Relaxed structures: amorphous Si oxynitride with 5% N

A learned potential made each cell by melting and quenching, and DFT then relaxed it at 0 K.

A cell of the glass, with its volume free (N4O64Si35), relaxed in r2SCAN+rVV10:
103
Lattice="11.3804 0 0 0 11.3804 0 0 0 11.3804" pbc="T T T"
O 2.058 7.373 0.044
O 0.886 0.626 0.301
N 9.478 4.837 0.308
O 4.271 8.138 0.366
O 8.704 0.3 0.486
O 7.656 6.929 0.527
Si 2.141 11.052 0.623
O 11.063 7.586 0.747
O 3.498 0.468 0.911
O 5.85 1.787 0.956
N 3.926 5.381 1.062
Si 3.483 6.903 1.162
Si 8.579 5.717 1.324
N 8.92 9.174 1.292
Si 4.477 1.437 1.757
Si 9.108 10.807 1.769
Si 10.094 8.054 1.948
O 1.66 10.124 1.851
O 3.733 2.812 1.958
O 7.67 4.731 2.299
O 10.608 11.183 2.324
Si 3.946 4.377 2.352
O 9.376 6.704 2.454
O 3.005 7.585 2.544
Si 0.444 10.286 2.915
O 11.071 8.821 3.039
O 8.161 11.236 3.032
O 4.817 0.698 3.147
O 5.274 4.487 3.309
O 2.675 4.508 3.397
Si 6.806 4.81 3.651
O 4.473 9.532 3.695
Si 3.583 8.188 3.9
O 7.527 8.877 3.866
O 7.15 6.293 4.226
O 1.231 11.002 4.169
Si 4.901 10.976 4.306
O 2.245 1.963 4.429
Si 7.77 10.408 4.353
Si 2.211 3.582 4.6
O 4.468 7.049 4.636
O 2.289 8.595 4.776
Si 7.639 7.64 4.899
O 7.083 3.894 5.013
O 0.721 4.074 5.025
O 6.382 10.983 4.951
Si 2.185 0.505 5.138
O 0.433 6.725 5.263
O 9.1 7.738 5.59
O 11.261 9.268 5.632
O 8.88 10.372 5.553
N 3.849 11.369 5.611
Si 1.04 8.157 5.682
O 3.166 3.886 5.905
Si 0.308 5.297 6
Si 5.213 7.005 6.079
O 6.563 7.9 6.103
Si 9.746 9.13 6.158
Si 6.614 4.249 6.53
O 5.554 5.496 6.54
O 1.497 0.562 6.621
O 10.237 4.954 6.556
O 4.208 7.791 7.043
O 5.801 2.983 7.237
O 1.44 5.418 7.219
O 1.584 8.151 7.206
Si 2.455 4.187 7.329
Si 4.281 11.139 7.297
O 7.86 4.59 7.498
O 1.495 2.931 7.689
Si 3.015 8.511 7.808
O 9.854 9.08 7.767
Si 1.914 1.418 7.904
Si 9.362 5.041 7.92
O 3.168 10.134 7.876
O 3.721 1.359 7.963
O 5.683 10.652 8.015
Si 4.682 2.852 8.38
O 3.645 4.087 8.421
O 9.403 6.585 8.383
Si 9.973 7.977 8.946
O 10.009 4.135 9.074
O 1.363 0.974 9.305
O 3.226 7.984 9.292
O 8.036 11.054 9.271
Si 6.53 10.488 9.502
O 0.11 7.85 9.564
O 10.232 0.934 9.855
O 5.19 2.661 9.868
O 9.061 8.429 10.156
Si 8.714 0.738 10.313
O 7.675 2.001 10.32
O 5.704 0.188 10.37
Si 0.272 1.452 10.441
O 0.469 5.451 10.543
O 6.715 9.187 10.509
Si 10.588 4.361 10.622
Si 6.143 1.705 10.765
O 0.107 2.98 10.831
Si 3.072 8.545 10.756
O 2.489 10.026 10.782
Si 0.494 6.995 10.903
Si 7.983 8.42 11.347

A cell of the glass, with its volume free (N2O63Si33), relaxed in r2SCAN+rVV10:
98
Lattice="11.2792 0 0 0 11.2792 0 0 0 11.2792" pbc="T T T"
O 0.414 2.908 0.034
O 2.557 5.114 0.041
Si 3.687 3.952 0.117
O 1.868 8.21 0.209
Si 5.01 8.541 0.339
Si 1.569 1.837 0.488
O 3.002 2.546 0.499
Si 10.162 3.158 0.55
O 10.601 8.467 0.726
N 6.217 7.403 0.843
O 4.726 4.355 1.274
O 9.791 1.936 1.547
O 9.938 4.468 1.506
O 3.971 8.848 1.574
O 10.588 10.812 1.584
Si 2.419 8.325 1.725
O 1.107 1.396 1.981
O 7.609 5.622 1.969
Si 11.017 9.333 2.012
Si 10.845 0.948 2.26
Si 6.641 6.856 2.399
O 1.315 9.293 2.424
O 2.362 6.939 2.543
Si 8.968 5.072 2.651
Si 4.763 4.672 2.854
O 5.349 6.184 3.111
O 10.067 8.867 3.184
O 7.509 7.849 3.386
O 5.739 3.564 3.521
O 3.255 4.66 3.475
O 9.591 6.324 3.508
O 8.417 3.945 3.68
O 10.636 0.805 3.839
Si 2.433 6.018 3.865
Si 9.077 7.844 3.902
O 11.216 3.32 4.364
O 0.948 5.709 4.45
Si 7.019 3.774 4.491
Si 11.048 1.829 5.004
O 3.272 6.778 5.008
Si 0.119 4.621 5.319
O 6.628 5.05 5.393
O 9.27 8.449 5.406
O 7.262 2.522 5.453
O 1.09 1.307 5.743
O 9.971 5.069 5.977
O 9.856 1.884 6.05
Si 8.335 2.001 6.516
O 0.975 4.127 6.577
Si 3.653 6.723 6.572
O 0.561 9.307 6.599
Si 10.273 8.79 6.676
O 7.817 0.503 6.818
O 5.258 6.796 6.814
Si 6.449 5.693 6.861
O 2.694 10.87 6.856
Si 1.916 1.026 7.095
O 7.899 6.36 7.139
O 2.973 8.106 7.123
O 3.217 5.247 7.165
Si 9.475 5.992 7.222
O 10.452 7.276 7.193
Si 2.042 9.426 7.343
O 2.746 2.424 7.413
Si 2.238 3.993 7.551
O 9.492 9.885 7.609
O 8.46 2.938 7.846
O 6.048 4.542 7.939
Si 8.333 10.936 8.078
O 0.937 0.672 8.363
O 9.696 5.404 8.715
O 7.055 10.141 8.656
O 1.675 4.215 9.049
N 1.972 9.54 9.083
O 8.738 0.778 9.227
O 2.016 6.794 9.337
Si 8.345 2.36 9.37
Si 5.96 4.054 9.481
O 10.264 7.866 9.609
Si 1.072 10.921 9.626
O 6.79 2.681 9.744
O 6.964 7.757 9.671
O 4.436 3.802 9.963
Si 10.002 6.316 10.025
Si 2.517 8.187 10.004
Si 7.093 9.342 10.043
Si 1.545 5.436 10.1
O 10.909 10.388 10.106
O 4.118 8.074 10.321
O 6.526 5.24 10.4
O 9.238 3.106 10.499
Si 10.075 9.113 10.618
O 0.047 5.651 10.678
O 1.698 0.507 10.845
Si 7.138 6.638 10.85
O 8.53 9.565 10.762
O 8.738 6.374 11.034
O 5.89 9.795 11.048

A cell of the glass, with its volume free (N4O62Si34), relaxed in r2SCAN+rVV10:
100
Lattice="11.4458 0 0 0 11.4458 0 0 0 11.4458" pbc="T T T"
O 5.041 3.198 0.14
Si 3.4 10.448 0.101
Si 8.75 7.631 0.298
O 0.34 4.735 0.623
O 9.794 1.056 0.806
O 9.584 6.314 0.755
O 4.852 10.443 0.824
O 6.423 1.13 1.093
O 2.743 2.335 1.076
O 2.235 10.201 1.207
Si 3.975 3.383 1.37
O 7.809 8.17 1.471
N 3.155 4.837 1.596
Si 1.417 5.154 1.715
O 1.824 6.769 1.842
Si 5.724 11.328 1.86
O 11.211 10.762 2.109
Si 10.497 0.786 2.27
Si 3.271 6.303 2.522
Si 1.282 10.325 2.524
O 6.889 10.425 2.52
O 0.252 1.86 2.577
O 4.844 3.005 2.714
O 4.611 7.182 2.674
Si 7.628 9.012 2.819
O 4.658 0.427 2.964
O 0.81 4.721 3.196
O 1.389 8.922 3.299
O 9.066 9.197 3.521
O 9.578 0.892 3.632
Si 4.264 1.83 3.682
O 1.693 11.443 3.652
Si 1.284 1.569 3.802
O 2.718 2.288 3.81
O 6.747 8.138 3.837
O 2.883 5.99 4.086
Si 5.393 7.353 4.119
Si 1.362 5.526 4.51
O 5.726 5.854 4.696
O 0.533 6.909 4.783
Si 0.923 8.49 4.785
O 7.395 1.456 4.867
Si 8.871 0.83 5.116
Si 9.505 9.356 5.08
O 4.813 1.732 5.189
O 0.547 2.072 5.164
O 4.593 8.228 5.202
O 11.115 9.422 5.178
Si 6.818 5.079 5.577
O 8.845 10.738 5.583
Si 6.248 2.007 5.862
O 6.317 3.625 5.936
O 2.106 8.757 5.852
N 1.415 4.638 5.972
N 8.255 5.582 5.97
O 9.011 8.182 6.011
Si 0.867 3.059 6.41
Si 3.48 8.092 6.369
O 9.39 1.575 6.483
O 3.321 6.511 6.648
Si 8.649 6.881 6.896
Si 2.146 5.593 7.24
O 6.377 1.281 7.297
O 2.005 2.334 7.317
O 11.042 3.223 7.409
O 3.927 8.77 7.742
Si 9.707 2.41 7.838
O 1.11 6.622 7.918
O 9.915 6.552 7.869
O 7.413 7.395 7.865
O 8.483 3.424 8.331
O 2.85 4.607 8.297
O 4.358 2.384 8.372
Si 5.335 1.114 8.537
Si 2.891 3.007 8.489
O 4.625 11.122 8.471
Si 11.208 7.04 8.679
O 11.127 8.643 8.932
Si 4.526 9.585 8.98
O 8.601 9.453 9.13
Si 7.421 8.313 9.189
O 5.991 9.029 9.374
N 9.806 1.831 9.535
Si 8.791 3.175 9.937
Si 10.063 9.445 9.863
O 6.042 1.228 9.974
O 2.312 2.784 9.963
O 11.263 6.359 10.137
O 10.666 10.885 10.167
O 3.547 9.433 10.284
O 7.785 7.352 10.463
O 9.696 4.323 10.562
O 3.097 0.431 10.84
Si 10.564 0.925 10.771
O 7.58 3 10.978
Si 2.167 1.713 11.141
O 0.623 1.331 11.205
Si 6.251 2.142 11.287
Si 10.575 5.443 11.25
O 9.848 8.738 11.308

A cell of the glass, with its volume free (N4O64Si35), relaxed in r2SCAN+rVV10:
103
Lattice="11.1172 0 0 0 11.1172 0 0 0 11.1172" pbc="T T T"
Si 4.624 2.336 0.044
Si 1.449 6.14 0.179
O 8.214 7.212 0.211
O 10.287 10.156 0.164
Si 0.545 10.987 0.463
N 2.106 7.562 0.57
O 11.019 5.762 0.677
Si 5.112 5.21 0.778
O 2.246 4.814 0.883
O 1.818 10.201 1.004
O 6.619 5.548 1.297
O 0.037 0.902 1.572
O 4.619 1.873 1.596
O 9.056 4.108 1.555
Si 7.364 6.939 1.554
Si 2.314 8.76 1.636
Si 5.283 9.301 1.567
O 7.261 2.046 1.769
Si 10.566 4.705 1.769
O 5.955 10.737 1.949
O 6.412 8.16 1.997
O 0.36 3.403 2.052
O 4.415 4.933 2.204
O 3.847 9.057 2.249
Si 5.935 1.212 2.271
Si 2.829 4.671 2.4
Si 8.325 3 2.515
Si 11.054 1.982 2.718
O 8.3 6.547 2.958
O 1.44 8.652 3.01
O 9.5 2.117 3.206
O 10.685 5.538 3.182
O 2.72 3.347 3.344
O 2.27 5.904 3.286
O 7.54 3.901 3.645
O 5.93 1.541 3.83
O 0.918 1.591 3.936
Si 9.764 6.581 3.931
Si 7.613 5.397 4.167
O 10.295 8.052 4.164
O 6.23 6.115 4.391
Si 0.756 8.503 4.411
Si 2.276 2.28 4.486
O 3.508 1.244 4.773
Si 2.651 6.386 4.764
O 3.959 7.34 4.846
Si 5.053 1.581 5.176
N 8.958 5.722 5.186
O 0.858 9.893 5.206
O 1.392 7.264 5.285
Si 5.374 6.945 5.501
O 3.089 5.082 5.609
O 5.098 3.156 5.731
O 6.077 8.356 5.811
O 1.92 2.862 5.954
O 10.185 3.269 5.999
N 5.844 0.371 6.115
O 8.615 1.162 6.207
Si 4.347 4.444 6.441
Si 9.645 4.769 6.464
Si 5.833 9.782 6.592
O 5.272 5.785 6.675
Si 0.419 10.212 6.731
O 0.013 0.687 6.805
Si 9.971 1.843 6.818
O 10.201 9.26 6.888
Si 7.323 0.568 6.979
O 4.348 9.631 7.225
O 10.839 5.563 7.271
N 7.414 9.989 7.296
Si 2.271 2.971 7.528
O 8.44 4.473 7.538
O 1.666 9.692 7.681
O 3.658 3.815 7.761
Si 8.911 9.372 7.863
O 2.427 1.477 8.095
O 7.089 1.417 8.315
Si 3.168 9.497 8.334
O 9.682 2.314 8.352
O 1.103 3.675 8.351
Si 0.311 5.029 8.735
O 8.707 7.987 8.722
Si 8.956 3.686 8.885
O 9.451 10.549 8.856
O 3.582 8.09 9.066
O 6.239 7.641 9.47
O 3.299 10.643 9.467
Si 2.459 0.897 9.601
O 10.096 4.59 9.576
O 1.266 5.936 9.647
Si 7.265 1.778 9.873
O 7.75 3.334 9.891
Si 7.707 8.053 10.009
O 0.984 0.636 10.209
Si 4.745 7.807 10.164
Si 9.009 10.608 10.41
O 5.815 1.487 10.483
O 3.201 1.984 10.532
O 7.766 9.578 10.582
O 8.412 0.958 10.677
O 5.015 3.887 10.991
O 4.586 6.433 10.996
O 4.995 9.108 11.104

A cell of the glass, with its volume free (N2O63Si33), relaxed in r2SCAN+rVV10:
98
Lattice="11.2615 0 0 0 11.2615 0 0 0 11.2615" pbc="T T T"
Si 5.786 0.157 0.345
O 8.875 4.17 0.279
O 6.553 5.449 0.268
Si 6.099 7.009 0.262
Si 10.827 10.002 0.34
O 9.976 11.226 0.925
Si 7.524 4.474 1.142
Si 7.204 8.915 1.245
O 6.728 10.447 1.201
O 4.974 1.117 1.362
O 1.292 4.086 1.455
O 11.206 8.945 1.531
O 6.75 3.125 1.589
O 6.049 7.827 1.717
O 10.774 2.238 1.901
O 8.625 8.914 1.983
Si 10.17 0.795 2.282
Si 5.656 2.201 2.368
O 7.827 5.341 2.462
Si 0.678 3.107 2.61
Si 10.064 8.466 2.576
O 9.975 6.873 2.772
O 8.706 0.741 2.931
O 4.524 3.143 3.001
O 1.998 2.313 3.143
O 0.031 0.154 3.268
Si 8.67 6.212 3.495
O 6.295 1.316 3.559
Si 3.159 3.2 3.843
Si 7.499 0.311 3.901
O 2.682 4.761 3.874
O 6.998 9.978 3.92
O 11.213 3.665 3.956
O 10.271 9.175 4.015
O 7.742 7.357 4.17
Si 0.071 10.332 4.46
O 9.245 5.223 4.59
O 1.504 9.616 4.598
O 2.738 7.236 4.725
Si 7.235 8.669 4.93
Si 10.646 4.634 5.122
Si 2.227 5.735 5.091
O 0.611 5.699 5.328
O 8.069 0.631 5.384
O 3.331 2.705 5.38
Si 2.52 8.691 5.432
O 3.83 9.636 5.631
O 10.928 11.103 5.827
O 5.933 8.289 5.865
O 8.298 9.276 5.997
O 2.907 5.092 6.433
O 10.063 3.98 6.528
Si 7.883 10.77 6.525
Si 5.132 9.526 6.593
Si 3.558 3.618 6.702
O 6.269 10.687 6.682
O 5.163 3.772 6.871
O 9.659 6.429 6.875
O 1.95 8.261 6.868
O 10.614 9.01 7.19
O 7.455 4.993 7.313
Si 10.512 10.614 7.316
Si 9.098 4.988 7.422
O 8.978 11.08 7.683
Si 10.183 7.611 7.827
O 2.876 2.931 8
Si 6.115 4.39 8.02
O 4.529 9.574 8.124
Si 1.773 7.811 8.396
O 0.27 11.154 8.434
O 5.346 0.815 8.522
O 0.295 7.137 8.591
O 8.86 7.812 8.74
O 2.936 6.799 8.818
O 6.685 3.168 8.943
O 5.1 5.298 8.936
O 9.376 4.765 8.993
Si 4.373 10.884 9.089
N 2.83 0.413 9.219
O 1.908 9.158 9.265
Si 2.945 2.14 9.427
Si 1.453 10.695 9.452
Si 5.833 1.968 9.563
Si 3.886 5.976 9.818
O 4.391 2.517 10.112
Si 8.888 7.936 10.337
O 1.789 2.683 10.426
Si 9.822 5.038 10.521
O 0.136 4.723 10.563
O 9.873 9.213 10.568
O 4.857 10.529 10.612
O 6.676 1.184 10.699
O 2.864 5.027 10.683
O 4.65 7.009 10.816
O 9.584 6.592 10.933
N 7.331 8.121 10.968
O 0.868 10.686 10.956
Si 1.54 4.153 11.108

A cell of the glass, with its volume free (N4O62Si34), relaxed in r2SCAN+rVV10:
100
Lattice="11.5743 0 0 0 11.5743 0 0 0 11.5743" pbc="T T T"
O 6.697 7.199 0.223
Si 0.506 7.629 0.22
Si 8.326 2.099 0.261
Si 11.437 10.46 0.317
O 0.844 9.174 0.43
Si 5.547 6.125 0.583
O 7.318 10.627 0.554
O 3.051 4.488 0.79
O 1.722 6.744 0.794
O 9.904 10.269 0.833
O 8.325 3.553 0.887
O 10.712 7.408 1.07
Si 10.313 5.851 1.25
O 8.891 1.048 1.324
O 4.287 6.79 1.348
O 0.518 11.521 1.373
Si 2.904 5.933 1.536
Si 8.603 11.037 1.466
O 6.26 5.034 1.584
O 8.786 5.817 1.769
Si 7.766 4.57 1.981
O 11.333 5.356 2.413
O 8.28 10.893 3.048
Si 0.547 11.378 2.993
O 2.806 5.671 3.13
O 7.941 3.897 3.462
O 1.754 10.439 3.503
O 10.714 10.827 3.586
O 0.71 1.27 3.666
O 10.852 3.409 3.859
Si 11.011 5.004 3.953
O 2.354 7.985 4.019
Si 3.262 6.676 4.328
O 4.864 6.976 4.291
Si 9.297 11.271 4.282
O 9.599 5.671 4.408
Si 11.174 2.011 4.552
Si 1.878 9.36 4.699
Si 8.357 4.706 4.838
N 9.585 1.282 4.912
O 7.349 8.086 4.876
O 0.527 5.393 5.053
O 6.978 5.522 5.069
Si 6.207 6.938 5.183
O 0.446 9.348 5.467
O 8.775 10.328 5.495
O 2.858 6.094 5.792
Si 8.422 8.805 5.892
O 2.972 9.644 5.857
O 9.846 8.022 6.028
N 11.484 2.243 6.227
N 9.016 3.897 6.291
Si 9.684 2.226 6.413
Si 1.345 5.877 6.36
O 2.142 0.401 6.493
Si 11.28 8.484 6.626
O 5.742 7.118 6.738
O 0.701 7.249 6.914
Si 2.817 10.625 7.131
Si 1.029 1.374 7.188
O 7.727 8.708 7.367
O 8.001 6.082 7.49
O 1.34 4.819 7.559
O 6.704 0.149 7.71
Si 9.102 4.96 7.74
O 4.313 10.7 7.692
Si 6.976 7.312 7.76
N 9.257 1.67 7.975
O 11.023 9.388 7.966
O 0.114 0.415 8.121
O 1.967 2.346 8.101
O 10.424 5.766 8.409
O 1.884 10.131 8.384
Si 7.782 1.031 8.565
Si 1.386 3.715 8.725
Si 0.329 10.519 8.746
Si 5.472 11.16 8.662
O 8.886 4.015 9.038
O 6.851 2.299 9.085
O 11.43 3.254 9.196
Si 9.875 2.745 9.265
O 6.551 7.279 9.287
O 4.936 0.721 9.691
O 6.039 10.049 9.71
O 8.164 11.572 9.795
O 2.409 4.28 9.857
Si 10.421 6.15 10.018
O 0.063 7.238 10.25
Si 5.75 1.996 10.262
O 8.887 6.57 10.314
O 11.492 10.751 10.296
O 8.257 8.962 10.444
Si 7.605 7.496 10.499
Si 7.421 10.327 10.53
O 9.456 2.109 10.663
O 4.56 2.979 10.661
O 4.852 5.468 10.811
Si 3.687 4.305 10.876
O 10.636 5.154 11.351
O 6.756 1.762 11.519
